Relaxed structures from a DFT study of the aqueous cleavage of the Si-O bond of SiF3-OSi(CH3)3 (a cluster model of a silylated oxide or low-k film) by HF; 3 further explicit waters

They can include metastable forms and fragments. Learned potentials proposed many of the starting structures.

The reactants' complex (3 C, 4 F, 16 H, 4 O and 2 Si atoms, singlet), relaxed in B3LYP-D4 in a continuum of water:
29
pbc="F F F"
C 0.062 -1.85 -1.307
Si -0.835 -0.225 -1.246
C -2.263 -0.243 -0.059
C -1.348 0.349 -2.939
O 0.273 0.914 -0.651
Si 1.058 2.261 -0.848
F 0.651 2.996 -2.203
F 0.777 3.326 0.295
F 2.63 2.068 -0.95
F 2.204 1.273 1.845
O 2.44 -1.076 1.383
O 0.132 -1.766 2.539
O -0.361 0.934 2.841
H 0.358 -2.179 -0.3
H 0.967 -1.778 -1.932
H -0.592 -2.626 -1.741
H -1.949 -0.584 0.939
H -2.706 0.761 0.038
H -3.047 -0.929 -0.423
H -2.062 -0.368 -3.378
H -1.839 1.335 -2.895
H -0.481 0.424 -3.615
H 2.337 0.278 1.617
H 1.601 -1.449 1.78
H 2.385 -1.256 0.431
H 0.242 -2.171 3.412
H -0.146 -0.833 2.716
H -1 1.216 2.168
H 0.511 1.201 2.484

The products' complex (3 C, 4 F, 16 H, 4 O and 2 Si atoms, singlet), relaxed in B3LYP-D4 in a continuum of water:
29
pbc="F F F"
C -0.683 -2.874 0.605
Si 0.591 -1.515 0.634
C 2.33 -2.159 0.49
C 0.368 -0.423 2.126
O 0.369 -0.575 -0.764
Si -2.61 1.838 -0.033
F -2.771 1.757 1.588
F -2.976 3.264 -0.738
F -4.203 1.317 -0.227
F -1.007 2.378 0.18
O 0.895 3.142 -1.573
O -2.023 0.561 -0.931
O 2.039 0.904 -1.815
H -1.702 -2.453 0.595
H -0.564 -3.514 -0.284
H -0.588 -3.51 1.501
H 2.455 -2.764 -0.422
H 3.057 -1.33 0.457
H 2.578 -2.793 1.358
H 1.069 0.428 2.104
H -0.657 -0.022 2.173
H 0.551 -0.994 3.052
H 1.334 0.226 -1.368
H -0.519 -0.133 -0.863
H 0.173 2.946 -0.933
H 1.615 1.856 -1.75
H 1.448 3.815 -1.146
H -2.698 -0.051 -1.26
H 2.13 0.678 -2.758

An intermediate (3 C, 4 F, 16 H, 4 O and 2 Si atoms, singlet), relaxed in B3LYP-D4 in a continuum of water:
29
pbc="F F F"
C -0.594 -2.193 -0.458
Si -1.296 -0.487 -0.241
C -2.476 0.014 -1.581
C -2.053 -0.286 1.446
O 0.02 0.645 -0.241
Si 1.3 1.092 -1.53
F 0.573 -0.034 -2.528
F 2.03 2.016 -0.346
F 2.509 1.399 -2.64
F 0.337 2.344 -2.063
O 2.333 -0.61 1.719
O 2.344 -0.342 -0.852
O 0.607 1.534 2.173
H -1.406 -2.936 -0.384
H 0.14 -2.412 0.333
H -0.104 -2.313 -1.435
H -2.027 -0.087 -2.579
H -3.372 -0.628 -1.538
H -2.8 1.058 -1.445
H -1.343 -0.552 2.245
H -2.925 -0.955 1.533
H -2.4 0.747 1.615
H 1.002 2.419 2.224
H 3.208 -0.486 2.119
H 1.785 0.138 2.046
H 2.367 -0.461 0.162
H 2.135 -1.208 -1.24
H 0.209 1.061 0.654
H -0.104 1.521 2.833

An intermediate (3 C, 4 F, 16 H, 4 O and 2 Si atoms, singlet), relaxed in B3LYP-D4 in a continuum of water:
29
pbc="F F F"
C 2.425 -0.159 1.766
Si 0.72 0.421 1.29
C 0.787 1.864 0.114
C -0.294 0.843 2.794
O -0.096 -0.854 0.548
Si 0.291 -2.174 -0.358
F 1.557 -3.12 0.056
F -0.742 -3.183 0.511
F -0.578 -2.481 -1.71
F 1.376 -1.266 -1.351
O -2.628 -0.034 -0.117
O 0.214 0.448 -3.066
O -2.231 0.532 -2.533
H 2.375 -1.045 2.421
H 3.027 -0.418 0.881
H 2.954 0.638 2.314
H 1.187 2.753 0.628
H -0.22 2.113 -0.261
H 1.433 1.649 -0.751
H -1.316 1.144 2.512
H 0.165 1.679 3.348
H -0.367 -0.02 3.476
H 0.684 -0.155 -2.445
H -1.774 -0.393 0.226
H -3.281 -0.742 0.007
H 0.611 1.323 -2.926
H -1.195 0.49 -2.739
H -2.676 -0.12 -3.103
H -2.413 0.267 -1.532
